Relaxed point defects in TbNiGe2 (Immm)

Each is one defect in a periodic cell, named by the atoms that it adds and removes. Nearby atoms may have rearranged, and its site needn't be the most stable one. Unless it was free, the lattice is the bulk crystal's, which may come from another functional.

One Tb vacancy (Ge24Ni12Tb11), relaxed in r2SCAN:
47
Lattice="2.0789 4.2342 -7.957 4.1578 -8.4684 0 -6.2367 -4.2342 -7.957" pbc="T T T"
Ge -2.07 -4.233 -14.655
Ni -2.116 -6.337 -13.585
Ni -2.047 -2.134 -13.573
Ge 0.001 -2.968 -12.816
Ge -0.007 -5.858 -12.726
Ge -4.159 -2.61 -12.721
Tb -2.086 -4.237 -11.25
Ge -1.997 -7.175 -11.162
Ge 1.988 -7.202 -11.155
Tb 2.054 -4.27 -11.238
Ge -2.165 -1.296 -11.158
Ni -0.003 -6.351 -10.26
Ni -0.033 -2.091 -10.332
Ni -0.035 2.104 -10.336
Ni -4.158 -2.123 -10.248
Ge -0.012 -8.467 -9.238
Ge -0.011 -4.212 -9.188
Ge 4.154 -4.234 -9.168
Ge -0.009 0.001 -9.238
Ge -4.14 -4.255 -9.137
Tb -2.081 -6.273 -7.968
Tb 2.077 -6.263 -7.97
Tb -2.089 -2.198 -7.965
Tb 2.085 -2.199 -7.966
Tb -2.073 -10.67 -7.928
Tb 2.079 2.195 -7.921
Ge 0.001 -8.475 -6.693
Ge -0.003 -4.228 -6.735
Ge 4.26 -4.229 -6.666
Ge -0.002 0.01 -6.697
Ge -4.269 -4.244 -6.647
Ni 0.028 -10.585 -5.613
Ni -0.007 -6.368 -5.594
Ni 4.129 -6.352 -5.626
Ni 0.006 -2.096 -5.599
Ge 2.072 -1.259 -4.869
Ge 2.077 -7.132 -4.836
Ge -2.069 -1.334 -4.838
Tb -2.076 -4.252 -4.693
Tb 2.076 -4.213 -4.699
Tb 0.03 0.032 -3.261
Ge 4.25 -5.505 -3.204
Ge 0.004 -5.584 -3.113
Ge 0.002 -2.89 -3.097
Ni 2.118 -6.342 -2.385
Ni 2.112 -2.139 -2.363
Ge 2.095 -4.244 -1.28

One Ni vacancy (Ge24Ni11Tb12), relaxed in r2SCAN:
47
Lattice="2.0789 4.2342 -7.957 4.1578 -8.4684 0 -6.2367 -4.2342 -7.957" pbc="T T T"
Ge -2.074 -4.226 -14.639
Ni -2.088 -2.112 -13.55
Ni -2.082 -6.35 -13.541
Ge 0.005 -5.444 -13.121
Ge -4.154 -2.875 -12.767
Ge -0.002 -2.868 -12.803
Tb 0.006 -8.386 -12.669
Tb -2.057 -4.274 -11.225
Tb 2.047 -4.287 -11.223
Ge -2.079 -1.352 -11.087
Ge -2.032 -7.159 -10.969
Ge 2.017 -7.175 -10.928
Ni -4.155 -2.103 -10.328
Ni 0.002 -2.114 -10.31
Ni -0.016 2.099 -10.312
Ge -0.022 -8.399 -9.312
Ge -4.157 -4.237 -9.189
Ge -0.001 -4.246 -9.172
Ge 4.16 -4.241 -9.185
Ge 0.041 -0.001 -9.227
Tb -2.074 -10.684 -8.049
Tb -2.075 -6.273 -7.953
Tb -2.069 -2.196 -7.952
Tb 2.063 -2.19 -7.951
Tb 2.074 -6.27 -7.925
Tb 2.077 2.197 -7.95
Ge 0.07 -8.451 -6.715
Ge -4.153 -4.235 -6.738
Ge -0.009 -4.214 -6.728
Ge 4.153 -4.234 -6.732
Ge -0.043 0.008 -6.694
Ni 0.003 -10.585 -5.61
Ni 4.156 -6.354 -5.585
Ni -0.004 -6.348 -5.588
Ni -0.004 -2.088 -5.58
Ge 2.065 -7.145 -4.827
Ge -2.089 -1.352 -4.812
Ge 2.079 -1.349 -4.813
Tb -2.087 -4.229 -4.687
Tb 2.074 -4.239 -4.697
Tb 0 0.007 -3.258
Ge -0.002 -5.586 -3.119
Ge 4.157 -5.566 -3.149
Ge 0 -2.887 -3.122
Ni 2.068 -6.361 -2.368
Ni 2.086 -2.139 -2.349
Ge 2.089 -4.253 -1.262

One Ge vacancy (Ge23Ni12Tb12), relaxed in r2SCAN:
47
Lattice="2.0789 4.2342 -7.957 4.1578 -8.4684 0 -6.2367 -4.2342 -7.957" pbc="T T T"
Ge -1.826 -4.288 -14.553
Ni -2.189 -6.383 -13.612
Ni -2.1 -2.113 -13.58
Ge -0.012 -2.99 -12.858
Ge -4.155 -2.839 -12.765
Tb 0 -8.307 -12.673
Tb -2.019 -4.256 -11.294
Tb 2.009 -4.273 -11.295
Ge -2.051 -7.088 -11.096
Ge 2.05 -7.103 -11.094
Ge -2.096 -1.334 -11.094
Ni -4.161 -2.11 -10.318
Ni -0.011 -2.087 -10.269
Ni -0.009 2.1 -10.323
Ni -0.003 -6.409 -10.167
Ge -4.128 -4.243 -9.216
Ge -0.001 -4.235 -9.191
Ge 4.122 -4.242 -9.211
Ge -0.027 0.015 -9.229
Ge 0.052 -8.503 -9.139
Tb -2.087 -10.673 -7.999
Tb -2.082 -6.268 -7.983
Tb -2.076 -2.223 -7.962
Tb 2.075 -2.212 -7.972
Tb 2.056 -6.284 -7.944
Tb 2.096 2.188 -7.949
Ge -4.169 -4.241 -6.759
Ge 0.002 -4.234 -6.737
Ge 4.157 -4.25 -6.749
Ge 0.004 0.004 -6.692
Ge -0.253 -8.536 -6.577
Ni 0.106 -10.629 -5.646
Ni 0.004 -6.361 -5.605
Ni 4.162 -6.354 -5.601
Ni 0.001 -2.106 -5.607
Ge 2.075 -7.144 -4.846
Ge -2.063 -1.354 -4.819
Ge 2.061 -1.322 -4.821
Tb -2.081 -4.28 -4.698
Tb 2.075 -4.239 -4.689
Tb -0.003 0.014 -3.258
Ge -0.007 -5.602 -3.124
Ge 4.179 -5.525 -3.107
Ge -0.005 -2.903 -3.111
Ni 2.091 -6.341 -2.368
Ni 2.083 -2.14 -2.365
Ge 2.026 -4.233 -1.215
